Relaxed structures from a DFT study of these cases:
- CaZrO3 (Pnma)
- perovskite CaZrO3; stress-free
- ilmenite-type CaZrO3; stress-free
- 4H hexagonal CaZrO3; stress-free
- defect-pyrochlore CaZrO3; stress-free

They can include metastable forms, forms that only their symmetry keeps from distorting, and reference structures, such as a clean host or a free molecule. Many lattices were held, and may come from another functional. Learned potentials proposed many of the starting structures, and made any amorphous part.

A crystal, started in the ilmenite structure (CaZrO3), relaxed in PBEsol with the lattice free:
{"group": "R-3", "cell": {"a": 5.554, "c": 15.093}, "sites": [["Ca", "6c", 0, 0, 0.1384], ["O", "18f", 0.0222, 0.6314, 0.9227], ["Zr", "6c", 0, 0, 0.3513]]}

A crystal, started in the ilmenite structure (CaZrO3), loosely relaxed in r2SCAN+rVV10 with the lattice free:
{"group": "R-3", "cell": {"a": 5.57, "c": 15.113}, "sites": [["Ca", "6c", 0, 0, 0.1384], ["O", "18f", 0.0219, 0.6317, 0.9227], ["Zr", "6c", 0, 0, 0.3516]]}

A crystal, started in the ilmenite structure (CaZrO3), loosely relaxed in LDA with the lattice free:
{"group": "R-3", "cell": {"a": 5.512, "c": 14.884}, "sites": [["Ca", "6c", 0, 0, 0.1385], ["O", "18f", 0.0236, 0.6328, 0.9222], ["Zr", "6c", 0, 0, 0.3519]]}

A crystal, started in the hexagonal perovskite structure (CaZrO3), relaxed in PBEsol with the lattice free:
{"group": "P31c", "cell": {"a": 5.647, "c": 10.083}, "sites": [["Ca", "2a", 0, 0, 0.3951], ["Ca", "2b", "1/3", "2/3", 0.7159], ["O", "6c", 0.0092, 0.3788, 0.5225], ["O", "6c", 0.0735, 0.6964, 0.2705], ["Zr", "2b", "1/3", "2/3", 0.1152], ["Zr", "2b", "1/3", "2/3", 0.4079]]}

A crystal, started in the hexagonal perovskite structure (CaZrO3), loosely relaxed in r2SCAN+rVV10 with the lattice free:
{"group": "P31c", "cell": {"a": 5.657, "c": 10.103}, "sites": [["Ca", "2a", 0, 0, 0.3961], ["Ca", "2b", "1/3", "2/3", 0.7162], ["O", "6c", 0.0091, 0.3782, 0.5223], ["O", "6c", 0.0739, 0.6973, 0.2705], ["Zr", "2b", "1/3", "2/3", 0.1148], ["Zr", "2b", "1/3", "2/3", 0.4077]]}

A crystal, started in the hexagonal perovskite structure (CaZrO3), loosely relaxed in LDA with the lattice free:
{"group": "P31c", "cell": {"a": 5.587, "c": 10.001}, "sites": [["Ca", "2a", 0, 0, 0.3952], ["Ca", "2b", "1/3", "2/3", 0.7146], ["O", "6c", 0.0103, 0.3757, 0.523], ["O", "6c", 0.0722, 0.6962, 0.2703], ["Zr", "2b", "1/3", "2/3", 0.1152], ["Zr", "2b", "1/3", "2/3", 0.4082]]}

A crystal, started in the pyrochlore structure (CaZrO3), relaxed in PBEsol with the lattice free:
{"group": "Fd-3m", "origin": 2, "cell": {"a": 10.427}, "sites": [["Ca", "16c", 0, 0, 0], ["O", "48f", 0.0947, 0.375, 0.875], ["Zr", "16d", 0, 0, 0.5]]}

A crystal, started in the pyrochlore structure (CaZrO3), loosely relaxed in r2SCAN+rVV10 with the lattice free:
{"group": "Fd-3m", "origin": 2, "cell": {"a": 10.459}, "sites": [["Ca", "16c", 0, 0, 0], ["O", "48f", 0.0942, 0.375, 0.875], ["Zr", "16d", 0, 0, 0.5]]}

A crystal, started in the pyrochlore structure (CaZrO3), loosely relaxed in LDA with the lattice free:
{"group": "Fd-3m", "origin": 2, "cell": {"a": 10.325}, "sites": [["Ca", "16c", 0, 0, 0], ["O", "48f", 0.096, 0.375, 0.875], ["Zr", "16d", 0, 0, 0.5]]}
